Relaxed surfaces of WNiPt (Pnma)

Miller indices refer to the conventional cell with roughly a = 5.4 Å, b = 3.9 Å, c = 8.0 Å. A slab's termination, or an adsorbate's site, needn't be the most stable one. Unless it was free, the lattice is the bulk crystal's, which may come from another functional.

A (210) slab (20 Ni, 20 Pt and 20 W atoms), relaxed in r2SCAN:
60
Lattice="7.952 0 0 0 9.3989 0 0 0 23.7146" pbc="T T F"
Pt 0.696 4.402 7.349
Pt 3.28 9.102 7.349
Pt 7.288 1.936 7.482
W 1.988 2.011 7.504
Ni 4.644 2.059 7.531
Ni 3.359 4.33 7.532
Pt 4.64 6.635 7.482
W 1.988 6.71 7.504
Ni 7.284 6.758 7.531
Ni 0.617 9.029 7.532
W 5.924 4.314 7.571
W 6.004 9.014 7.571
W 1.948 0.448 9.561
W 5.985 2.744 9.643
Pt 3.281 2.811 9.62
W 2.028 5.147 9.561
W 5.943 7.444 9.643
Pt 0.695 7.511 9.62
Pt 4.636 0.371 9.714
Ni 7.255 0.413 9.662
Ni 0.664 2.768 9.652
Ni 4.673 5.112 9.662
Pt 7.292 5.071 9.714
Ni 3.312 7.468 9.652
Pt 0.656 1.26 11.78
W 1.936 3.595 11.833
Pt 3.32 5.959 11.78
W 2.04 8.294 11.833
Ni 3.297 1.218 11.856
W 5.912 1.185 11.882
Pt 4.632 3.52 11.935
Ni 7.273 3.561 11.859
Ni 0.679 5.918 11.856
W 6.016 5.884 11.882
Pt 7.296 8.219 11.935
Ni 4.655 8.261 11.859
Pt 0.66 4.408 14.001
Pt 3.316 9.108 14.001
W 2.009 2.035 14.071
Ni 4.64 2.011 14.063
Pt 7.257 1.968 14.095
Ni 3.279 4.367 14.053
W 1.967 6.734 14.071
Pt 4.671 6.668 14.095
Ni 7.288 6.711 14.063
Ni 0.697 9.066 14.053
W 5.924 4.332 14.153
W 6.004 9.031 14.153
W 1.948 0.465 16.144
W 2.028 5.165 16.144
Ni 7.335 0.449 16.183
Ni 0.668 2.721 16.183
Pt 3.312 2.844 16.232
W 5.964 2.768 16.21
Ni 4.593 5.149 16.183
Ni 3.308 7.42 16.183
Pt 0.664 7.543 16.232
W 5.964 7.468 16.21
Pt 4.672 0.377 16.365
Pt 7.256 5.077 16.365

A (001) slab (8 Ni, 8 Pt and 8 W atoms), relaxed in r2SCAN:
24
Lattice="3.8534 0 0 0 5.38 0 0 0 29.3272" pbc="T T F"
Pt 0.963 0.732 7.441
Ni 0.963 3.427 7.505
W 2.89 2.09 8.64
W 2.89 4.745 8.724
Ni 0.963 0.662 10.053
Pt 0.963 3.445 10.065
Pt 2.89 1.924 11.341
Ni 2.89 4.699 11.364
W 0.963 0.61 12.631
W 0.963 3.293 12.716
Ni 2.89 2.002 13.976
Pt 2.89 4.614 14
Pt 0.963 0.766 15.327
Ni 0.963 3.378 15.351
W 2.89 2.087 16.612
W 2.89 4.77 16.697
Ni 0.963 0.681 17.964
Pt 0.963 3.456 17.986
Pt 2.89 1.935 19.262
Ni 2.89 4.718 19.274
W 0.963 0.635 20.603
W 0.963 3.29 20.687
Ni 2.89 1.953 21.822
Pt 2.89 4.648 21.886

A (013) slab (20 Ni, 20 Pt and 20 W atoms), relaxed in r2SCAN:
60
Lattice="5.38 0 0 0 14.031 0 0 0 23.5404" pbc="T T F"
Ni 2.031 1.303 7.434
Pt 4.64 1.283 7.361
Pt 0.728 3.658 7.374
Ni 0.659 8.318 7.434
Pt 3.43 8.298 7.361
Pt 1.962 10.674 7.374
Ni 3.413 3.659 7.468
W 2.04 5.973 7.499
W 4.783 6.01 7.542
Ni 4.657 10.674 7.468
W 0.65 12.988 7.499
W 3.287 13.026 7.542
W 2.065 2.839 9.517
W 0.625 9.854 9.517
Pt 0.764 0.514 9.594
Ni 3.373 0.514 9.576
W 4.751 2.851 9.554
Ni 0.683 5.16 9.611
Pt 3.448 5.184 9.641
Pt 1.926 7.53 9.594
Ni 4.697 7.529 9.576
W 3.319 9.867 9.554
Ni 2.007 12.176 9.611
Pt 4.622 12.2 9.641
Ni 0.672 2.014 11.746
Pt 3.444 2.015 11.729
W 0.612 6.655 11.726
Ni 2.018 9.03 11.746
Pt 4.626 9.03 11.729
W 2.078 13.67 11.726
Pt 1.936 4.335 11.812
Ni 4.708 4.335 11.794
W 3.302 6.71 11.814
Pt 0.754 11.351 11.812
Ni 3.362 11.351 11.794
W 4.768 13.726 11.814
Pt 1.932 1.165 13.899
Ni 4.697 1.189 13.929
Pt 4.616 5.835 13.946
Pt 0.758 8.181 13.899
Ni 3.373 8.205 13.929
Pt 3.454 12.851 13.946
W 0.629 3.498 13.987
W 3.315 3.511 14.023
Ni 2.007 5.836 13.965
W 2.061 10.514 13.987
W 4.755 10.526 14.023
Ni 0.683 12.851 13.965
W 0.597 0.339 15.998
W 3.34 0.377 16.042
W 2.093 7.355 15.998
W 4.73 7.392 16.042
Ni 1.967 2.691 16.073
Ni 3.349 5.047 16.106
Ni 0.723 9.706 16.073
Ni 4.721 12.062 16.106
Pt 4.652 2.691 16.166
Pt 0.74 5.067 16.179
Pt 3.418 9.707 16.166
Pt 1.95 12.082 16.179

A (100) slab (8 Ni, 8 Pt and 8 W atoms), relaxed in r2SCAN:
24
Lattice="3.8534 0 0 0 7.952 0 0 0 24.2821" pbc="T T F"
Pt 0.963 0.6 7.61
Ni 0.963 3.171 7.588
W 0.963 5.958 7.626
Pt 2.89 4.611 8.487
W 2.89 1.931 8.719
Ni 2.89 7.248 8.782
W 0.963 5.988 10.101
Ni 0.963 0.667 10.184
Pt 0.963 3.357 10.201
W 2.89 2.017 11.397
Pt 2.89 7.253 11.428
Ni 2.89 4.633 11.502
Ni 0.963 3.319 12.78
Pt 0.963 0.699 12.854
W 0.963 5.935 12.885
Pt 2.89 4.595 14.081
Ni 2.89 7.285 14.098
W 2.89 1.964 14.181
Ni 0.963 0.704 15.5
W 0.963 6.02 15.563
Pt 0.963 3.341 15.796
W 2.89 1.994 16.656
Ni 2.89 4.781 16.694
Pt 2.89 7.352 16.672
